Relaxed structures from a DFT study of the coincidence interface of Si-terminated NiSi2(111) with N-terminated TiN(111)

They can include metastable forms and reference structures, such as a clean host or a free molecule. Learned potentials proposed many of the starting structures, and made any amorphous part.

A periodic cell (N48Ni36Si72Ti36), relaxed in r2SCAN with the first 45 atoms held:
192
Lattice="9.52 3.2978 0 -7.616 6.5957 0 -0.0978 -0.2688 24.8727" pbc="T T T"
Si -4.966 4.683 0.434
Si 1.017 1.518 0.646
Si -1.173 4.391 0.636
Si 2.382 4.846 0.635
Si 6.548 4.563 1.077
Si 0.593 7.957 1.073
Si -2.999 8.108 1.076
Ni -3.122 3.54 1.614
Ni -4.897 6.844 1.618
Ni 2.638 6.952 1.617
Ni 0.749 3.582 1.833
Ni 8.437 3.521 1.851
Ni 4.571 3.67 1.855
Ni -1.241 6.851 1.875
Si -1.134 2.449 2.367
Si 2.672 2.514 2.377
Si 6.46 2.485 2.429
Si 0.704 5.78 2.38
Si -3.072 5.697 2.455
Si 4.489 5.834 2.456
Si 2.731 9.105 2.461
Ti 0.23 1.734 23.05
Ti 2.212 3.739 23.035
Ti -0.53 4.455 23.022
Ti 3.134 1.023 23.177
Ti -2.58 2.3 23.172
Ti 7.956 2.834 23.238
Ti 5.018 3.283 23.237
Ti -3.425 4.989 23.152
Ti -6.394 5.539 23.166
Ti 4.136 5.991 23.174
Ti 1.374 6.605 23.181
Ti -1.523 7.114 23.209
N 1.815 2.122 24.213
N -0.968 2.896 24.206
N 1.079 4.915 24.205
N 4.733 1.567 24.271
N 6.617 3.94 24.275
N -1.768 5.422 24.339
N 0.097 7.712 24.271
N 0.018 0.171 24.375
N -3.869 3.402 24.424
N 3.673 4.339 24.371
N -4.79 5.954 24.423
N 2.978 7.175 24.434
Si -3.126 3.57 3.922
Si -4.962 6.86 3.919
Si 2.636 6.92 3.918
Si 0.726 3.587 4.042
Si 4.497 3.624 4.058
Si 8.39 3.586 4.057
Si -1.211 6.833 4.073
Ni 2.632 2.441 4.774
Ni -1.222 2.499 4.758
Ni 6.428 2.482 4.767
Ni -3.127 5.746 4.818
Ni 0.758 5.815 4.773
Ni 4.494 5.813 4.819
Ni 2.666 9.084 4.828
Si 0.706 1.398 5.531
Si -1.178 4.693 5.504
Si 2.611 4.661 5.543
Si 6.41 4.693 5.523
Si 0.733 7.994 5.545
Si -5.004 4.673 5.601
Si -3.094 7.961 5.556
Si -1.209 2.497 7.086
Si 2.607 2.466 7.105
Si 6.411 2.485 7.11
Si -3.151 5.778 7.124
Si 0.708 5.794 7.099
Si 4.489 5.772 7.125
Si 2.621 9.07 7.135
Ni -1.215 4.718 7.8
Ni 6.415 4.685 7.832
Ni 0.689 1.399 7.851
Ni -5.026 4.647 7.929
Ni 2.584 4.644 7.874
Ni -3.117 7.977 7.895
Ni 0.7 7.988 7.87
Si -3.088 3.578 8.636
Si 0.657 3.59 8.638
Si 4.511 3.59 8.639
Si -5.04 6.875 8.643
Si 8.325 3.605 8.652
Si 2.577 6.827 8.677
Si -1.221 6.904 8.656
Si -1.266 4.767 10.141
Si -5.057 4.609 10.241
Si 6.44 4.696 10.186
Si 0.684 7.983 10.205
Si 0.748 1.454 10.275
Si 4.362 1.451 10.307
Si 2.55 4.539 10.309
Ni -3.072 3.582 10.916
Ni 8.314 3.591 10.926
Ni 0.5 3.668 10.891
Ni 4.583 3.652 10.895
Ni -5.08 6.751 10.899
Ni 2.542 6.789 10.967
Ni -1.239 6.94 10.953
Si 6.377 2.53 11.737
Si -3.142 5.811 11.682
Si 4.512 5.778 11.724
Si 2.549 8.997 11.729
Ni 2.528 2.513 11.778
Si 0.607 5.799 11.793
Si -1.134 2.425 11.993
Si -3.049 3.688 13.237
Si 0.919 3.704 13.174
Si -5.179 7.15 13.23
Si 8.265 3.445 13.298
Si 4.374 3.571 13.278
Si -1.269 6.965 13.343
Si 2.508 6.777 13.361
Ni -3.222 6.01 13.914
Ni 0.241 1.696 13.968
Ni 6.359 2.521 13.983
Ni 4.603 5.8 13.976
Ni 2.52 9.014 14.006
Ni 0.525 5.785 14.07
Ni 2.591 2.635 14.252
Si -4.981 4.744 14.327
Si 4.514 1.577 15.082
Si -1.428 2.774 15.097
Si 0.449 7.89 15.072
Si 6.384 4.379 15.232
Si -1.526 5.155 15.185
Si 0.501 1.598 16.099
Si 2.267 3.885 16.058
Si 4.248 6.105 16.113
Si -6.236 5.506 16.162
N 0.143 7.753 16.839
N 0.211 0.06 16.949
N 4.719 1.638 16.858
N -0.826 2.612 16.877
N 3.715 4.535 16.915
N -1.843 5.443 16.9
N 3.019 7.204 16.934
N 1.872 2.292 16.997
N 6.621 3.92 16.95
N 1.094 4.871 16.978
N -3.9 3.256 17.095
N -4.846 6.035 17.097
Ti 6.378 2.167 18.005
Ti -0.247 6.052 17.965
Ti -3.152 6.578 17.984
Ti -2.249 3.827 18.092
Ti -1.324 1.06 18.162
Ti 3.571 2.71 18.183
Ti 0.607 3.356 18.238
Ti 5.418 4.89 18.227
Ti 1.561 8.257 18.201
Ti -5.005 4.423 18.343
Ti 2.526 5.553 18.291
Ti 1.668 0.597 18.366
N -1.55 7.144 19.295
N 3.262 1.096 19.418
N 0.301 1.664 19.422
N -2.537 2.188 19.395
N 7.921 2.75 19.382
N 5.098 3.262 19.405
N 2.247 3.853 19.414
N -0.638 4.434 19.351
N -3.424 4.957 19.401
N 1.258 6.641 19.399
N -6.341 5.52 19.479
N 4.132 6.042 19.482
Ti -0.951 2.741 20.623
Ti 0.957 4.992 20.62
Ti -1.882 5.509 20.573
Ti 0.039 7.723 20.639
Ti 0.005 0.009 20.672
Ti 4.777 1.638 20.652
Ti 1.929 2.213 20.654
Ti -3.81 3.281 20.676
Ti 6.651 3.84 20.665
Ti 3.822 4.414 20.681
Ti -4.696 6.049 20.676
Ti 2.869 7.192 20.703
N 0.635 3.317 21.807
N 1.587 0.547 21.878
N -1.32 1.12 21.894
N 3.533 2.701 21.895
N -2.211 3.886 21.853
N -5.057 4.409 21.927
N 5.394 4.929 21.932
N 2.564 5.504 21.879
N -0.278 6.105 21.876
N -3.12 6.601 21.914
N 1.579 8.278 21.931
N 6.361 2.203 21.955

A periodic cell (N48Ni36Si72Ti36), relaxed in r2SCAN with the first 45 atoms held:
192
Lattice="9.52 3.2978 0 -7.616 6.5957 0 -0.0978 -0.2688 24.8727" pbc="T T T"
Si -4.966 4.683 0.434
Si 1.017 1.518 0.646
Si -1.173 4.391 0.636
Si 2.382 4.846 0.635
Si 6.548 4.563 1.077
Si 0.593 7.957 1.073
Si -2.999 8.108 1.076
Ni -3.122 3.54 1.614
Ni -4.897 6.844 1.618
Ni 2.638 6.952 1.617
Ni 0.749 3.582 1.833
Ni 8.437 3.521 1.851
Ni 4.571 3.67 1.855
Ni -1.241 6.851 1.875
Si -1.134 2.449 2.367
Si 2.672 2.514 2.377
Si 6.46 2.485 2.429
Si 0.704 5.78 2.38
Si -3.072 5.697 2.455
Si 4.489 5.834 2.456
Si 2.731 9.105 2.461
Ti 0.23 1.734 23.05
Ti 2.212 3.739 23.035
Ti -0.53 4.455 23.022
Ti 3.134 1.023 23.177
Ti -2.58 2.3 23.172
Ti 7.956 2.834 23.238
Ti 5.018 3.283 23.237
Ti -3.425 4.989 23.152
Ti -6.394 5.539 23.166
Ti 4.136 5.991 23.174
Ti 1.374 6.605 23.181
Ti -1.523 7.114 23.209
N 1.815 2.122 24.213
N -0.968 2.896 24.206
N 1.079 4.915 24.205
N 4.733 1.567 24.271
N 6.617 3.94 24.275
N -1.768 5.422 24.339
N 0.097 7.712 24.271
N 0.018 0.171 24.375
N -3.869 3.402 24.424
N 3.673 4.339 24.371
N -4.79 5.954 24.423
N 2.978 7.175 24.434
Si -3.107 3.597 3.919
Si -4.945 6.88 3.919
Si 2.647 6.952 3.918
Si 0.742 3.623 4.043
Si 8.413 3.619 4.055
Si 4.516 3.665 4.06
Si -1.196 6.868 4.072
Ni -1.201 2.534 4.759
Ni 2.652 2.469 4.765
Ni 6.457 2.525 4.76
Ni -3.102 5.771 4.827
Ni 0.767 5.859 4.775
Ni 4.511 5.87 4.815
Ni 2.689 9.117 4.828
Si 0.725 1.432 5.531
Si -1.152 4.726 5.52
Si 2.632 4.703 5.513
Si 6.423 4.741 5.512
Si -3.063 7.997 5.531
Si -4.981 4.727 5.631
Si 0.76 8.039 5.557
Si 2.639 2.51 7.09
Si -1.19 2.552 7.09
Si 6.461 2.557 7.098
Si -3.098 5.831 7.137
Si 0.742 5.867 7.105
Si 4.508 5.878 7.122
Si 2.657 9.136 7.139
Ni 0.709 1.449 7.85
Ni 2.617 4.709 7.817
Ni -1.157 4.762 7.825
Ni 6.413 4.771 7.811
Ni -3.048 8.039 7.847
Ni 0.749 8.068 7.898
Ni -4.992 4.754 7.988
Si 4.536 3.655 8.607
Si 8.312 3.681 8.642
Si 0.712 3.624 8.652
Si -3.064 3.667 8.651
Si 2.621 6.914 8.677
Si -4.989 6.981 8.659
Si -1.136 6.956 8.655
Si 4.584 1.493 10.183
Si 2.592 4.701 10.161
Si -1.169 4.791 10.173
Si 6.369 4.837 10.156
Si 0.686 1.371 10.267
Si 0.842 8.149 10.323
Si -5.13 4.858 10.366
Ni 0.671 3.646 10.922
Ni -3.063 3.732 10.919
Ni 4.52 3.687 10.887
Ni 8.166 3.783 10.898
Ni 2.608 6.786 10.95
Ni -1.111 6.979 10.944
Ni -4.905 7.107 10.924
Si 6.367 2.586 11.728
Ni -6.926 5.881 11.699
Si -3.077 5.934 11.677
Si 4.563 5.864 11.715
Si 2.64 2.67 11.781
Si 0.693 5.833 11.797
Si -1.118 2.535 12
Si 8.327 3.393 13.157
Si -3.046 3.774 13.246
Si -5.313 7.103 13.238
Si 4.499 3.716 13.346
Si 0.782 3.751 13.284
Si 2.477 6.895 13.297
Si -1.286 7.022 13.328
Ni -3.24 6.066 13.905
Ni 0.196 1.681 13.981
Ni 6.386 2.561 13.977
Ni 4.59 5.916 13.966
Ni 2.621 2.69 14.071
Ni 0.471 5.844 14.072
Ni 2.429 9.019 14.17
Si -5.033 4.83 14.268
Si 4.504 1.583 15.054
Si -1.457 2.782 15.118
Si 0.439 7.922 15.099
Si -1.558 5.178 15.179
Si 6.436 4.351 15.269
Si 2.255 3.825 16.024
Si 0.451 1.554 16.107
Si 4.23 6.073 16.109
Si -6.267 5.49 16.2
N 4.704 1.633 16.839
N -0.848 2.599 16.892
N 3.703 4.503 16.89
N -1.854 5.434 16.901
N 3.013 7.181 16.941
N 0.125 7.741 16.86
N 0.183 0.039 17
N 1.845 2.264 16.963
N 6.621 3.899 16.973
N 1.092 4.841 16.951
N -3.914 3.236 17.091
N -4.86 6.017 17.103
Ti 6.359 2.149 18.014
Ti -0.257 6.028 17.96
Ti -3.162 6.568 17.981
Ti -2.26 3.812 18.091
Ti -1.334 1.047 18.188
Ti 3.56 2.697 18.173
Ti 0.601 3.34 18.231
Ti 5.403 4.879 18.232
Ti 1.546 8.241 18.22
Ti -5.01 4.404 18.345
Ti 2.515 5.531 18.274
Ti 1.664 0.586 18.369
N -0.644 4.422 19.345
N -1.558 7.132 19.293
N 3.257 1.087 19.418
N 0.296 1.655 19.427
N -2.547 2.179 19.402
N 7.911 2.738 19.394
N 5.089 3.25 19.405
N 2.241 3.84 19.408
N -3.43 4.947 19.399
N 1.253 6.623 19.397
N -6.347 5.509 19.483
N 4.122 6.028 19.479
Ti -0.955 2.738 20.626
Ti 0.954 4.982 20.614
Ti -1.888 5.5 20.57
Ti 0.033 7.712 20.643
Ti 0.003 0.002 20.679
Ti 4.769 1.63 20.651
Ti 1.926 2.205 20.652
Ti -3.814 3.272 20.676
Ti 6.645 3.83 20.671
Ti 3.817 4.404 20.679
Ti -4.701 6.039 20.676
Ti 2.866 7.178 20.703
N 0.633 3.313 21.807
N 1.586 0.544 21.88
N -1.323 1.116 21.895
N 3.53 2.696 21.896
N -2.214 3.883 21.854
N -5.061 4.404 21.927
N 5.389 4.924 21.933
N 2.561 5.497 21.878
N -0.28 6.098 21.875
N -3.122 6.596 21.914
N 1.577 8.271 21.932
N 6.358 2.196 21.956

A periodic cell (N48Ni36Si72Ti36), relaxed in r2SCAN with the first 45 atoms held:
192
Lattice="9.52 3.2978 0 -7.616 6.5957 0 -0.0978 -0.2688 24.8727" pbc="T T T"
Si -4.966 4.683 0.434
Si 1.017 1.518 0.646
Si -1.173 4.391 0.636
Si 2.382 4.846 0.635
Si 6.548 4.563 1.077
Si 0.593 7.957 1.073
Si -2.999 8.108 1.076
Ni -3.122 3.54 1.614
Ni -4.897 6.844 1.618
Ni 2.638 6.952 1.617
Ni 0.749 3.582 1.833
Ni 8.437 3.521 1.851
Ni 4.571 3.67 1.855
Ni -1.241 6.851 1.875
Si -1.134 2.449 2.367
Si 2.672 2.514 2.377
Si 6.46 2.485 2.429
Si 0.704 5.78 2.38
Si -3.072 5.697 2.455
Si 4.489 5.834 2.456
Si 2.731 9.105 2.461
Ti 0.23 1.734 23.05
Ti 2.212 3.739 23.035
Ti -0.53 4.455 23.022
Ti 3.134 1.023 23.177
Ti -2.58 2.3 23.172
Ti 7.956 2.834 23.238
Ti 5.018 3.283 23.237
Ti -3.425 4.989 23.152
Ti -6.394 5.539 23.166
Ti 4.136 5.991 23.174
Ti 1.374 6.605 23.181
Ti -1.523 7.114 23.209
N 1.815 2.122 24.213
N -0.968 2.896 24.206
N 1.079 4.915 24.205
N 4.733 1.567 24.271
N 6.617 3.94 24.275
N -1.768 5.422 24.339
N 0.097 7.712 24.271
N 0.018 0.171 24.375
N -3.869 3.402 24.424
N 3.673 4.339 24.371
N -4.79 5.954 24.423
N 2.978 7.175 24.434
Si -3.093 3.572 3.918
Si -4.923 6.855 3.92
Si 2.665 6.92 3.92
Si 0.761 3.578 4.042
Si 4.535 3.632 4.061
Si 8.429 3.579 4.059
Si -1.177 6.825 4.072
Ni 2.679 2.439 4.776
Ni -1.192 2.498 4.755
Ni 6.464 2.471 4.759
Ni -3.08 5.736 4.827
Ni 0.789 5.804 4.766
Ni 4.535 5.832 4.825
Ni 2.722 9.08 4.828
Si 0.745 1.399 5.517
Si -1.136 4.685 5.528
Si 2.658 4.666 5.527
Si 6.446 4.684 5.512
Si 0.785 7.99 5.525
Si -4.947 4.682 5.645
Si -3.052 7.946 5.562
Si -1.171 2.492 7.084
Si 2.674 2.459 7.109
Si 6.473 2.451 7.097
Si -3.067 5.762 7.145
Si 0.777 5.788 7.093
Si 4.57 5.798 7.136
Si 2.717 9.076 7.139
Ni 0.735 1.409 7.822
Ni 6.459 4.648 7.812
Ni -1.136 4.7 7.84
Ni 2.668 4.661 7.838
Ni 0.795 7.982 7.832
Ni -3.047 7.948 7.902
Ni -4.924 4.673 8.009
Si 4.567 3.547 8.636
Si 0.74 3.603 8.644
Si 8.376 3.582 8.612
Si -1.114 6.889 8.649
Si -2.999 3.543 8.676
Si -4.985 6.901 8.711
Si 2.686 6.858 8.673
Si 0.703 1.453 10.179
Si 6.461 4.59 10.15
Si 2.682 4.676 10.184
Si -1.209 4.77 10.248
Si 0.863 7.976 10.17
Si -3.061 7.845 10.32
Si -4.787 4.742 10.396
Ni -2.886 3.36 10.938
Ni 4.554 3.537 10.906
Ni 8.369 3.559 10.888
Ni 0.745 3.665 10.908
Ni -0.974 6.969 10.924
Ni 2.743 6.831 10.963
Ni -5.117 7.002 11
Ni -3.01 5.746 11.537
Si 6.444 2.517 11.725
Si 4.638 5.733 11.718
Si 2.63 9.017 11.746
Si 2.654 2.589 11.786
Si 0.78 5.815 11.791
Si -0.963 2.39 11.947
Si -3.025 3.913 13.137
Si -1.306 6.944 13.225
Si 8.297 3.429 13.256
Si 0.79 3.738 13.269
Si 4.531 3.691 13.35
Si -5.257 7.156 13.341
Si 2.539 6.787 13.379
Ni 0.189 1.702 13.997
Ni 6.388 2.524 13.977
Ni 4.658 5.889 13.975
Ni -3.243 6.156 13.981
Ni 2.501 8.993 14.042
Ni 2.639 2.744 14.082
Ni 0.49 5.825 14.066
Si -4.937 4.808 14.317
Si 4.519 1.612 15.081
Si -1.483 2.813 15.092
Si 0.428 7.893 15.075
Si -1.556 5.218 15.182
Si 6.409 4.364 15.25
Si 2.252 3.856 16.029
Si 0.429 1.6 16.118
Si 4.237 6.097 16.107
Si -6.277 5.51 16.167
N 0.128 7.751 16.846
N 4.699 1.66 16.857
N -0.872 2.63 16.895
N 3.7 4.528 16.894
N -1.86 5.452 16.906
N 3.009 7.201 16.925
N 0.177 0.059 16.974
N 1.837 2.291 16.965
N 6.612 3.914 16.961
N 1.085 4.862 16.961
N -3.915 3.254 17.098
N -4.872 6.036 17.093
Ti 6.359 2.166 18.008
Ti -0.263 6.053 17.964
Ti -3.174 6.586 17.984
Ti -2.267 3.831 18.092
Ti -1.343 1.061 18.179
Ti 3.55 2.717 18.182
Ti 0.59 3.362 18.232
Ti 5.399 4.891 18.23
Ti 1.546 8.258 18.209
Ti -5.019 4.424 18.337
Ti 2.511 5.551 18.274
Ti 1.654 0.601 18.36
N -0.649 4.435 19.35
N -1.563 7.145 19.295
N 3.248 1.099 19.415
N 0.291 1.667 19.423
N -2.55 2.191 19.4
N 7.908 2.75 19.389
N 5.086 3.262 19.404
N 2.235 3.854 19.408
N -3.437 4.962 19.398
N 1.249 6.638 19.396
N -6.353 5.522 19.478
N 4.118 6.042 19.476
Ti 4.767 1.638 20.647
Ti -0.959 2.744 20.626
Ti 0.952 4.991 20.616
Ti -1.892 5.509 20.572
Ti 0.03 7.722 20.64
Ti -0.002 0.011 20.675
Ti 1.921 2.212 20.651
Ti -3.818 3.283 20.673
Ti 6.64 3.84 20.672
Ti 3.814 4.415 20.679
Ti -4.706 6.049 20.673
Ti 2.862 7.189 20.701
N 0.631 3.318 21.806
N 1.583 0.548 21.878
N -1.326 1.121 21.895
N 3.528 2.701 21.893
N -2.217 3.887 21.854
N -5.063 4.411 21.926
N 5.388 4.93 21.932
N 2.56 5.504 21.879
N -0.282 6.104 21.875
N -3.126 6.601 21.912
N 1.575 8.277 21.931
N 6.356 2.201 21.955

A periodic cell (N48Ni36Si72Ti36), relaxed in r2SCAN with the first 45 atoms held:
192
Lattice="9.52 3.2978 0 -7.616 6.5957 0 -0.0159 -0.3525 24.9285" pbc="T T T"
Si -4.964 4.681 0.435
Si 1.019 1.516 0.648
Si -1.171 4.389 0.637
Si 2.385 4.844 0.636
Si 6.552 4.559 1.079
Si 0.596 7.954 1.076
Si -2.995 8.105 1.078
Ni -3.117 3.534 1.618
Ni -4.892 6.839 1.622
Ni 2.643 6.947 1.62
Ni 0.755 3.576 1.837
Ni 8.443 3.514 1.855
Ni 4.578 3.664 1.859
Ni -1.235 6.845 1.879
Si -1.126 2.441 2.373
Si 2.68 2.506 2.382
Si 6.468 2.477 2.434
Si 0.712 5.772 2.386
Si -3.064 5.688 2.46
Si 4.497 5.826 2.461
Si 2.739 9.096 2.466
Ti 0.306 1.656 23.102
Ti 2.287 3.661 23.087
Ti -0.454 4.377 23.074
Ti 3.211 0.944 23.229
Ti -2.504 2.222 23.224
Ti -3.348 4.911 23.204
Ti -6.318 5.461 23.218
Ti 4.212 5.913 23.226
Ti 1.45 6.527 23.233
Ti 8.033 2.756 23.29
Ti 5.094 3.204 23.29
Ti -1.447 7.036 23.261
N 4.813 1.485 24.325
N 1.895 2.041 24.268
N -0.888 2.814 24.26
N 6.697 3.858 24.329
N 1.159 4.834 24.259
N 0.177 7.631 24.326
N 0.099 0.089 24.43
N 3.753 4.257 24.425
N -1.688 5.34 24.394
N -3.789 3.319 24.479
N -4.71 5.871 24.478
N 3.059 7.093 24.489
Si -3.089 3.567 3.925
Si -4.93 6.849 3.928
Si 2.663 6.916 3.928
Si 0.757 3.576 4.049
Si 4.531 3.627 4.066
Si 8.419 3.583 4.063
Si -1.178 6.829 4.079
Ni 2.67 2.432 4.785
Ni -1.19 2.494 4.776
Ni 6.46 2.481 4.776
Ni -3.081 5.736 4.837
Ni 0.786 5.804 4.777
Ni 4.541 5.825 4.829
Ni 2.696 9.081 4.831
Si 0.741 1.393 5.544
Si -1.137 4.682 5.539
Si 2.657 4.663 5.527
Si 6.448 4.688 5.547
Si 0.766 7.987 5.548
Si -4.967 4.686 5.617
Si -3.053 7.952 5.565
Si -1.164 2.485 7.11
Si 2.662 2.462 7.118
Si 6.462 2.477 7.122
Si -3.079 5.766 7.149
Si 0.762 5.777 7.104
Si 4.565 5.806 7.135
Si 2.657 9.083 7.14
Ni 2.671 4.663 7.837
Ni 0.732 1.397 7.869
Ni -1.14 4.685 7.86
Ni 6.467 4.68 7.872
Ni -3.053 7.961 7.904
Ni 0.748 7.969 7.871
Ni -4.98 4.697 7.951
Si -3.046 3.58 8.645
Si 0.753 3.583 8.65
Si 4.585 3.587 8.657
Si 8.365 3.584 8.661
Si -5.005 6.913 8.709
Si -1.146 6.854 8.683
Si 2.644 6.857 8.667
Si 2.687 4.674 10.185
Si 0.738 7.939 10.218
Si -3.068 7.985 10.244
Si 0.645 1.449 10.324
Si -1.15 4.619 10.274
Si -5.014 4.727 10.266
Si 6.538 4.725 10.288
Ni 8.349 3.494 10.922
Ni -3.117 3.637 10.888
Ni 0.81 3.644 10.904
Ni 4.597 3.587 10.932
Ni 2.638 6.836 10.961
Ni -5.02 6.95 11.01
Ni -1.16 6.853 10.982
Si -3.099 5.831 11.708
Si 4.559 5.764 11.743
Si 6.448 2.47 11.766
Si 2.678 2.573 11.812
Si 0.726 5.772 11.819
Si 2.624 9.032 11.775
Ni -1.128 2.468 12.195
Si -3.02 3.671 13.145
Si 0.701 3.621 13.226
Si 8.317 3.556 13.26
Si 4.61 3.611 13.377
Si 2.553 6.736 13.378
Si -1.207 6.907 13.391
Si -5.125 7.101 13.418
Ni -3.167 5.952 13.946
Ni 6.477 2.459 14.016
Ni 4.647 5.791 14.013
Ni 0.461 1.541 14.076
Ni 2.686 2.736 14.098
Ni 0.568 5.721 14.097
Ni 2.535 8.929 14.052
Si -4.931 4.698 14.363
Si -1.421 2.641 14.599
Si 4.567 1.533 15.076
Si 0.525 7.813 15.121
Si -1.449 5.01 15.199
Si 6.489 4.299 15.285
Si 2.311 3.777 16.081
Si 0.415 1.592 16.199
Si -6.223 5.456 16.206
Si 4.298 6.028 16.159
N 4.768 1.565 16.864
N 3.772 4.452 16.943
N -1.769 5.335 16.909
N 0.202 7.671 16.89
N 0.239 -0.004 17.021
N 1.903 2.22 17.02
N 6.691 3.845 16.993
N 1.161 4.787 17.026
N 3.075 7.135 16.977
N -0.765 2.552 17.112
N -3.844 3.175 17.137
N -4.802 5.96 17.128
Ti 6.422 2.079 18.037
Ti -0.185 5.965 18
Ti -3.091 6.495 17.999
Ti -2.16 3.711 18.083
Ti -1.274 0.982 18.237
Ti 3.626 2.634 18.216
Ti 0.684 3.279 18.318
Ti 5.471 4.809 18.275
Ti 2.592 5.475 18.327
Ti 1.616 8.181 18.257
Ti 1.73 0.527 18.396
Ti -4.943 4.351 18.38
N -1.488 7.061 19.324
N 7.985 2.664 19.444
N 5.165 3.18 19.445
N -0.573 4.356 19.401
N -3.355 4.875 19.428
N 1.327 6.557 19.445
N 3.329 1.014 19.453
N 0.38 1.577 19.5
N -2.476 2.111 19.451
N 2.329 3.776 19.472
N -6.275 5.443 19.523
N 4.199 5.967 19.525
Ti -1.821 5.432 20.611
Ti 0.086 -0.076 20.735
Ti 4.847 1.557 20.686
Ti 2.011 2.133 20.71
Ti -0.882 2.664 20.683
Ti -3.738 3.204 20.721
Ti 6.722 3.754 20.721
Ti 3.897 4.334 20.729
Ti 1.035 4.915 20.674
Ti -4.631 5.973 20.72
Ti 2.945 7.109 20.75
Ti 0.105 7.637 20.69
N 1.661 0.47 21.931
N -1.248 1.038 21.947
N 3.611 2.622 21.946
N 0.712 3.239 21.859
N -2.14 3.811 21.903
N 2.642 5.425 21.93
N -0.207 6.021 21.924
N 6.433 2.119 22.006
N -4.984 4.332 21.974
N 5.47 4.852 21.982
N -3.048 6.521 21.958
N 1.652 8.194 21.981
